Relaxed surfaces of PbGe15O32 (Cmmm)

Miller indices refer to the conventional cell with roughly a = 12.6 Å, b = 12.6 Å, c = 5.8 Å. A slab's termination, or an adsorbate's site, needn't be the most stable one. Unless it was free, the lattice is the bulk crystal's, which may come from another functional.

A (110) slab (30 Ge, 64 O and 2 Pb atoms), relaxed in r2SCAN with the first 48 atoms held:
96
Lattice="5.811 0 0 0 8.8959 0 0 0 31.7792" pbc="T T F"
O 0 3.147 11.62
O 2.906 3.127 11.639
O 2.906 7.503 11.601
O 0 7.557 11.688
Ge 1.464 2.28 12.483
Ge 4.347 2.28 12.483
Ge 1.47 6.649 12.492
Ge 4.341 6.649 12.492
O 0 1.487 13.271
O 2.906 5.754 13.34
O 2.906 1.405 13.353
O 0 5.841 13.395
O 1.606 7.978 13.827
O 4.205 7.978 13.827
O 1.452 3.6 13.884
O 4.359 3.6 13.884
Pb 0 0 14.75
Ge 2.906 0 14.75
Ge 0 4.448 14.75
Ge 2.906 4.448 14.75
O 1.452 5.296 15.616
O 4.359 5.296 15.616
O 1.606 0.918 15.673
O 4.205 0.918 15.673
O 0 3.055 16.106
O 2.906 7.491 16.147
O 2.906 3.141 16.16
O 0 7.408 16.23
Ge 1.47 2.246 17.009
Ge 4.341 2.246 17.009
Ge 1.464 6.616 17.018
Ge 4.347 6.616 17.018
O 0 1.339 17.813
O 2.906 1.393 17.899
O 0 5.749 17.88
O 2.906 5.768 17.861
O 1.453 3.575 18.344
O 4.358 3.575 18.344
O 1.452 8.011 18.345
O 4.359 8.011 18.345
Ge 0 4.424 19.198
Ge 2.906 4.424 19.198
Ge 0 8.872 19.198
Ge 2.906 8.872 19.198
O 1.452 0.838 20.051
O 4.359 0.838 20.051
O 1.453 5.273 20.052
O 4.358 5.273 20.052
O 2.906 2.818 7.148
O 0 2.82 7.151
O 0 7.318 7.156
O 2.906 7.325 7.164
Ge 1.454 2.317 8.121
Ge 4.357 2.317 8.121
Ge 1.451 6.801 8.122
Ge 4.36 6.801 8.122
O 2.906 1.246 8.916
O 0 1.258 8.926
O 0 5.706 8.889
O 2.906 5.714 8.892
O 1.46 3.568 9.462
O 4.351 3.568 9.462
O 1.444 8.011 9.494
O 4.367 8.011 9.494
Ge 0 0.028 10.328
Ge 2.906 0.018 10.319
Ge 0 4.472 10.281
Ge 2.906 4.485 10.281
O 1.448 5.325 11.139
O 4.363 5.325 11.139
O 1.459 0.879 11.167
O 4.352 0.879 11.167
O 0 3.081 20.523
O 2.906 3.056 20.546
O 2.906 7.492 20.52
O 0 7.513 20.564
Ge 1.44 2.205 21.392
Ge 4.371 2.205 21.392
Ge 1.462 6.637 21.376
Ge 4.349 6.637 21.376
O 0 1.337 22.199
O 2.906 1.297 22.228
O 2.906 5.689 22.169
O 0 5.764 22.224
O 1.452 3.439 22.805
O 4.359 3.439 22.805
O 1.561 7.818 22.815
O 4.25 7.818 22.815
Ge 2.906 0.012 23.532
Ge 0 4.517 23.565
Ge 2.906 4.519 23.568
Pb 0 8.872 23.911
O 1.451 5.052 24.535
O 4.36 5.052 24.535
O 1.712 0.563 24.765
O 4.099 0.563 24.765

A (100) slab (30 Ge, 64 O and 2 Pb atoms), relaxed in r2SCAN with the first 40 atoms held:
96
Lattice="5.811 0 0 0 12.5471 0 0 0 26.3983" pbc="T T F"
Pb 0 0 11.648
Ge 2.906 0 11.648
O 1.606 1.302 11.648
O 4.205 1.302 11.648
Ge 1.47 3.186 11.648
Ge 4.341 3.186 11.648
O 1.453 5.07 11.648
O 4.358 5.07 11.648
Ge 0 6.274 11.648
Ge 2.906 6.274 11.648
O 1.453 7.478 11.648
O 4.358 7.478 11.648
Ge 1.47 9.362 11.648
Ge 4.341 9.362 11.648
O 1.606 11.245 11.648
O 4.205 11.245 11.648
O 0 3.116 12.858
O 2.906 3.215 12.881
O 2.906 9.332 12.881
O 0 9.431 12.858
O 0 6.274 13.517
O 2.906 6.274 13.544
O 2.906 0 13.629
O 0 0 13.746
Ge 1.464 6.274 14.74
Ge 4.347 6.274 14.74
O 1.452 1.925 14.811
O 4.359 1.925 14.811
Ge 0 3.137 14.802
Ge 2.906 3.137 14.802
O 1.452 4.349 14.793
O 4.359 4.349 14.793
O 1.452 8.198 14.793
O 4.359 8.198 14.793
Ge 0 9.41 14.802
Ge 2.906 9.41 14.802
O 1.452 10.622 14.811
O 4.359 10.622 14.811
Ge 1.464 0 14.864
Ge 4.347 0 14.864
O 0 0 7.161
O 2.906 0 7.2
O 0 6.274 7.321
O 2.906 6.274 7.322
Ge 1.453 0 8.253
Ge 4.358 0 8.253
O 1.456 1.986 8.334
O 4.355 1.986 8.334
O 1.456 10.561 8.334
O 4.355 10.561 8.334
O 1.447 4.302 8.386
O 4.364 4.302 8.386
Ge 1.452 6.274 8.384
Ge 4.359 6.274 8.384
O 1.447 8.245 8.386
O 4.364 8.245 8.386
Ge 0 3.136 8.623
Ge 2.906 3.143 8.62
Ge 0 9.411 8.623
Ge 2.906 9.404 8.62
O 0 0 9.536
O 2.906 0 9.673
O 0 6.274 9.757
O 2.906 6.274 9.756
O 0 3.107 10.444
O 2.906 3.217 10.423
O 2.906 9.33 10.423
O 0 9.44 10.444
O 0 6.274 15.915
O 2.906 6.274 15.952
O 0 0 16.082
O 2.906 0 16.073
O 0 3.138 16.715
O 2.906 3.083 16.71
O 0 9.409 16.715
O 2.906 9.464 16.71
Ge 2.906 6.274 17.748
Ge 0 0 17.864
Ge 2.906 0 17.882
O 1.442 1.15 18.122
O 4.369 1.15 18.122
Ge 1.471 3.1 18.081
Ge 4.34 3.1 18.081
O 1.639 5.035 18.13
O 4.172 5.035 18.13
Pb 0 6.274 18.074
O 1.639 7.512 18.13
O 4.172 7.512 18.13
Ge 1.471 9.447 18.081
Ge 4.34 9.447 18.081
O 1.442 11.397 18.122
O 4.369 11.397 18.122
O 0 3.213 19.132
O 0 9.334 19.132
O 2.906 3.004 19.169
O 2.906 9.543 19.169

A (010) slab (30 Ge, 64 O and 2 Pb atoms), relaxed in r2SCAN with the first 40 atoms held:
96
Lattice="5.811 0 0 0 12.6141 0 0 0 26.3447" pbc="T T F"
Ge 0 0 11.559
Ge 2.906 0 11.559
O 0 1.869 11.559
O 2.906 1.896 11.559
Ge 1.464 3.092 11.559
Ge 4.347 3.092 11.559
O 0 4.209 11.559
O 2.906 4.326 11.559
Pb 0 6.307 11.559
Ge 2.906 6.307 11.559
O 2.906 8.288 11.559
O 0 8.405 11.559
Ge 1.464 9.522 11.559
Ge 4.347 9.522 11.559
O 0 10.745 11.559
O 2.906 10.718 11.559
O 1.453 0 12.763
O 4.358 0 12.763
O 1.606 6.307 12.861
O 4.205 6.307 12.861
O 1.452 3.144 13.484
O 4.359 3.144 13.484
O 1.452 9.47 13.484
O 4.359 9.47 13.484
Ge 1.47 0 14.647
Ge 4.341 0 14.647
O 2.906 1.233 14.618
O 2.906 11.381 14.618
O 0 1.21 14.717
Ge 0 3.154 14.696
Ge 2.906 3.154 14.696
O 0 5.097 14.675
Ge 1.47 6.307 14.744
Ge 4.341 6.307 14.744
O 0 7.517 14.675
Ge 0 9.461 14.696
Ge 2.906 9.461 14.696
O 0 11.404 14.717
O 2.906 5.074 14.774
O 2.906 7.54 14.774
O 1.445 3.136 7.217
O 4.366 3.136 7.217
O 1.445 9.478 7.217
O 4.366 9.478 7.217
O 2.906 5.136 8.15
O 2.906 7.478 8.15
O 0 1.158 8.294
O 2.906 1.159 8.277
Ge 0 3.135 8.29
Ge 2.906 3.14 8.271
O 0 5.144 8.286
O 0 7.47 8.286
Ge 0 9.479 8.29
Ge 2.906 9.475 8.271
O 0 11.456 8.294
O 2.906 11.455 8.277
Ge 1.474 6.307 8.448
Ge 4.337 6.307 8.448
Ge 1.455 0 8.541
Ge 4.356 0 8.541
O 1.461 3.13 9.651
O 4.35 3.13 9.651
O 1.461 9.484 9.651
O 4.35 9.484 9.651
O 1.612 6.307 10.244
O 4.199 6.307 10.244
O 1.463 0 10.347
O 4.348 0 10.347
O 1.445 3.134 15.905
O 4.366 3.134 15.905
O 1.445 9.48 15.905
O 4.366 9.48 15.905
O 1.554 0 16.558
O 4.258 0 16.558
O 1.462 6.307 16.61
O 4.349 6.307 16.61
Ge 1.459 3.235 17.714
Ge 4.352 3.235 17.714
Ge 1.459 9.379 17.714
Ge 4.352 9.379 17.714
O 0 4.419 17.838
O 0 8.195 17.838
Ge 2.906 0 17.9
O 2.906 2.054 17.938
O 2.906 10.561 17.938
O 2.906 4.37 17.972
Ge 0 6.307 17.971
Ge 2.906 6.307 17.992
O 2.906 8.244 17.972
Pb 0 0 18.124
O 0 2.185 18.158
O 0 10.43 18.158
O 1.45 6.307 19.048
O 4.361 6.307 19.048
O 1.681 0 19.197
O 4.13 0 19.197

A (310) slab (45 Ge, 96 O and 3 Pb atoms), relaxed in r2SCAN with the first 64 atoms held:
144
Lattice="5.811 0 0 0 19.8493 0 0 0 26.9716" pbc="T T F"
O 2.906 9.24 11.197
O 0 9.327 11.25
O 2.906 19.22 11.279
Ge 0 5.948 11.394
Ge 2.906 5.948 11.394
O 0 12.563 11.398
Ge 0 15.873 11.394
Ge 2.906 15.873 11.394
O 0 19.183 11.39
O 0 2.57 11.538
O 2.906 12.526 11.509
O 2.906 2.657 11.591
O 1.453 7.09 11.777
O 4.358 7.09 11.777
O 1.452 17.02 11.788
O 4.359 17.02 11.788
Ge 1.47 8.876 12.375
Ge 4.341 8.876 12.375
Ge 1.464 18.828 12.449
Ge 4.347 18.828 12.449
O 1.452 0.82 13.011
O 4.359 0.82 13.011
O 1.606 10.662 12.974
O 4.205 10.662 12.974
O 2.906 5.346 13.192
O 0 5.355 13.166
O 0 15.236 13.23
O 2.906 15.337 13.24
Ge 0 1.972 13.388
Ge 2.906 1.972 13.388
Pb 0 11.897 13.388
Ge 2.906 11.897 13.388
O 2.906 8.457 13.535
O 0 8.558 13.545
O 0 18.439 13.609
O 2.906 18.448 13.583
O 1.452 3.124 13.764
O 4.359 3.124 13.764
O 1.606 13.132 13.801
O 4.205 13.132 13.801
Ge 1.464 4.966 14.326
Ge 4.347 4.966 14.326
Ge 1.47 14.917 14.4
Ge 4.341 14.917 14.4
O 1.452 6.774 14.987
O 4.359 6.774 14.987
O 1.453 16.704 14.998
O 4.358 16.704 14.998
O 2.906 1.288 15.184
O 0 1.375 15.237
O 2.906 11.267 15.266
O 0 4.611 15.385
Ge 0 7.921 15.381
Ge 2.906 7.921 15.381
O 0 11.23 15.377
Ge 0 17.845 15.381
Ge 2.906 17.845 15.381
O 2.906 4.574 15.496
O 0 14.467 15.525
O 2.906 14.553 15.578
O 1.452 9.067 15.775
O 4.359 9.067 15.775
O 1.453 18.987 15.763
O 4.358 18.987 15.763
O 2.906 16.661 7.237
O 0 6.973 7.269
O 2.906 6.982 7.27
O 0 16.839 7.255
Ge 1.466 16.826 8.338
Ge 4.345 16.826 8.338
Ge 1.453 7.005 8.365
Ge 4.358 7.005 8.365
O 1.596 18.669 8.716
O 4.215 18.669 8.716
O 1.447 8.833 8.838
O 4.364 8.833 8.838
O 2.906 13.326 9.192
O 0 13.351 9.164
O 0 3.265 9.257
O 2.906 3.48 9.285
Pb 0 0.093 9.375
Ge 0 9.906 9.529
Ge 2.906 9.903 9.524
Ge 2.906 19.699 9.531
O 1.683 1.188 9.551
O 4.128 1.188 9.551
O 0 6.577 9.603
O 2.906 6.582 9.605
O 1.455 11.043 9.582
O 4.356 11.043 9.582
O 0 16.5 9.597
O 2.906 16.465 9.604
Ge 1.455 13.051 10.238
Ge 4.356 13.051 10.238
Ge 1.472 3.11 10.334
Ge 4.339 3.11 10.334
O 1.445 4.847 11.027
O 4.366 4.847 11.027
O 1.453 14.764 11.034
O 4.358 14.764 11.034
Ge 1.463 0.905 16.337
Ge 4.348 0.905 16.337
Ge 1.465 10.834 16.433
Ge 4.346 10.834 16.433
O 1.575 2.671 17.047
O 4.236 2.671 17.047
O 1.461 12.659 17.089
O 4.35 12.659 17.089
Ge 2.906 3.924 17.177
O 0 7.291 17.164
O 2.906 7.359 17.192
O 0 17.225 17.157
O 2.906 17.226 17.158
Ge 0 13.904 17.26
Ge 2.906 13.914 17.269
O 2.906 0.498 17.473
O 0 0.6 17.49
Pb 0 4.036 17.513
O 0 10.496 17.594
O 2.906 10.487 17.574
O 1.446 14.862 17.878
O 4.365 14.862 17.878
O 1.695 5.001 17.978
O 4.116 5.001 17.978
Ge 1.474 7.023 18.53
Ge 4.338 7.023 18.53
Ge 1.452 16.903 18.506
Ge 4.359 16.903 18.506
O 1.431 8.794 19.145
O 4.38 8.794 19.145
O 1.449 18.703 19.087
O 4.362 18.703 19.087
Ge 0 0.116 19.283
Ge 2.906 0.124 19.278
O 0 6.435 19.41
Ge 2.906 10.048 19.387
Ge 0 10.069 19.38
O 2.906 16.446 19.462
O 0 16.45 19.465
O 2.906 6.662 19.556
O 1.451 1.092 19.842
O 4.36 1.092 19.842
O 1.461 11.005 19.97
O 4.35 11.005 19.97
